Relaxed surfaces of MgSiGa2As4 (I-42m)

Miller indices refer to the conventional cell with roughly a = 5.7 Å, c = 11.1 Å. A slab's termination, or an adsorbate's site, needn't be the most stable one. Unless it was free, the lattice is the bulk crystal's, which may come from another functional.

A (110) slab (12 As, 6 Ga, 3 Mg and 3 Si atoms), relaxed in r2SCAN with the first 8 atoms held:
24
Lattice="6.8929 0 0 -2.0658 6.576 0 0 0 24.6474" pbc="T T F"
As 3.533 2.467 11.239
Ga 3.446 0 11.369
Ga -1.033 3.288 11.369
As -0.947 5.755 11.5
Si 0 0 13.409
As 0.01 2.36 13.409
Mg 2.414 3.288 13.409
As 2.578 5.859 13.409
As -0.995 5.79 6.809
As 3.405 2.56 7.266
Ga 3.07 0.12 7.747
Ga 5.632 3.611 7.747
Mg -1.972 6.507 9.175
Si 2.422 3.282 9.299
As 0.183 2.514 9.362
As 2.483 5.648 9.362
As -0.936 5.747 15.302
Ga -1.011 3.285 15.477
Ga 1.39 6.556 15.477
As 3.537 2.463 15.658
Si 2.037 3.564 17.026
Mg 6.621 0.2 17.173
As 0.011 2.737 17.661
As 2.219 5.746 17.661

A (102) slab (24 As, 12 Ga, 6 Mg and 6 Si atoms), relaxed in r2SCAN:
48
Lattice="5.7682 0 0 0 16.0185 0 0 0 24.4538" pbc="T T F"
As 4.609 6.108 6.821
As 4.049 2.199 6.889
As 4.123 13.834 7.125
As 4.309 9.87 7.16
Mg 5.393 0.061 7.515
Ga 5.453 3.953 7.673
Si 5.49 7.968 7.772
Ga 5.47 11.947 7.788
Mg 3.01 5.933 8.962
Ga 3.065 1.895 9.105
Ga 2.926 9.948 9.247
Si 2.976 13.955 9.153
As 1.614 15.889 9.193
As 1.498 3.85 9.312
As 1.453 7.984 9.284
As 1.61 12.004 9.256
As 4.531 1.909 11.123
As 4.283 13.962 11.143
Si 0.096 3.859 11.219
As 4.469 5.781 11.165
Ga 0.124 15.856 11.198
As 4.31 9.774 11.292
Mg 0.046 11.884 11.336
Ga 0.059 7.827 11.354
Mg 2.93 1.758 13.118
Ga 2.943 5.815 13.1
As 1.426 3.868 13.162
Si 2.98 9.783 13.235
As 1.584 7.861 13.289
As 1.647 11.733 13.331
Ga 3.008 13.805 13.256
As 1.399 15.699 13.31
As 4.382 9.793 15.142
As 4.494 1.638 15.198
Ga 0.041 3.694 15.206
As 4.337 5.658 15.17
Ga 0.181 11.747 15.349
As 4.498 13.772 15.261
Si 0.092 15.706 15.301
Mg 0.126 7.709 15.491
Ga 2.586 1.695 16.666
Si 2.606 5.674 16.681
Ga 2.569 9.689 16.781
Mg 2.508 13.581 16.939
As 1.425 3.772 17.294
As 1.239 15.826 17.329
As 1.725 7.534 17.633
As 1.165 11.443 17.565

A (001) slab (12 As, 6 Ga, 3 Mg and 3 Si atoms), relaxed in r2SCAN:
24
Lattice="5.7682 0 0 0 5.7682 0 0 0 30.9898" pbc="T T F"
As 4.321 1.119 8.411
Ga 0 2.884 8.375
As 1.447 4.65 8.411
Mg 2.884 2.884 9.846
Si 0 0 9.961
As 1.361 1.365 11.326
As 4.407 4.403 11.326
Ga 2.884 0 12.716
Ga 0 2.884 12.72
As 4.236 1.532 14.109
As 1.532 4.237 14.109
Mg 0 0 15.495
Si 2.884 2.884 15.495
As 1.532 1.532 16.881
As 4.236 4.237 16.881
Ga 2.884 0 18.273
Ga 0 2.884 18.27
As 4.407 1.365 19.664
As 1.361 4.403 19.664
Si 0 0 21.029
Mg 2.884 2.884 21.144
As 1.447 1.119 22.579
Ga 0 2.884 22.615
As 4.321 4.65 22.579

A (103) slab (32 As, 16 Ga, 8 Mg and 8 Si atoms), relaxed in r2SCAN with the first 22 atoms held:
64
Lattice="10.6797 0 0 3.1155 11.1078 0 0 0 26.7879" pbc="T T F"
As 4.231 0.407 11.496
As 5.789 5.961 11.496
Mg 7.34 3.932 11.835
Mg 8.898 9.486 11.835
As 9.72 4.858 12.175
As 11.277 10.412 12.175
Ga 11.122 2.871 12.615
Ga 12.68 8.425 12.615
As 2.773 3.619 12.955
As 4.331 9.173 12.955
Si 4.224 1.811 13.394
Si 5.782 7.364 13.394
As 6.405 2.601 13.833
As 7.962 8.155 13.833
Ga 8.007 0.75 14.173
Ga 9.564 6.304 14.173
As 10.238 1.718 14.613
As 11.795 7.271 14.613
Mg 2.667 5.243 14.952
Mg 4.224 10.797 14.952
As 3.489 0.615 15.292
As 5.046 6.169 15.292
As 5.101 0.184 7.491
As 6.025 5.158 7.806
Si 2.887 0.06 8.079
As 10.439 4.705 8.186
As 11.948 10.439 8.162
Ga 9.692 9.599 8.441
Ga 8.109 4.022 8.503
Mg 1.5 2.649 8.619
As 4.101 3.84 8.89
Mg 2.748 8.566 8.986
As 5.28 9.14 8.988
Ga 6.571 7.022 9.428
Ga 5.114 1.687 9.524
As 8.925 7.76 9.809
As 7.461 2.217 9.941
Si 8.944 0.43 10.236
Si 10.468 5.951 10.189
As 0.426 1.333 10.659
As 1.963 6.802 10.672
Ga 3.603 4.958 11.036
Ga 5.085 10.565 11.081
Ga 6.379 4.18 15.743
Ga 8.071 9.732 15.711
As 8.712 4.938 16.114
As 10.381 10.51 16.149
Si 10.057 3.044 16.573
Si 11.831 8.64 16.574
As 1.592 3.832 16.857
As 3.39 9.361 16.967
Ga 3.351 2.182 17.246
Ga 4.988 7.47 17.364
Mg 9.105 6.822 17.834
As 7.183 8.606 17.815
As 5.36 3.465 17.87
Mg 6.877 1.115 18.142
Ga 0.365 0.24 18.345
Ga 2.149 5.687 18.276
As 9.382 2 18.566
As 11.386 7.605 18.654
Si 7.491 10.754 18.684
As 4.488 5.576 18.982
As 2.544 0.903 19.268
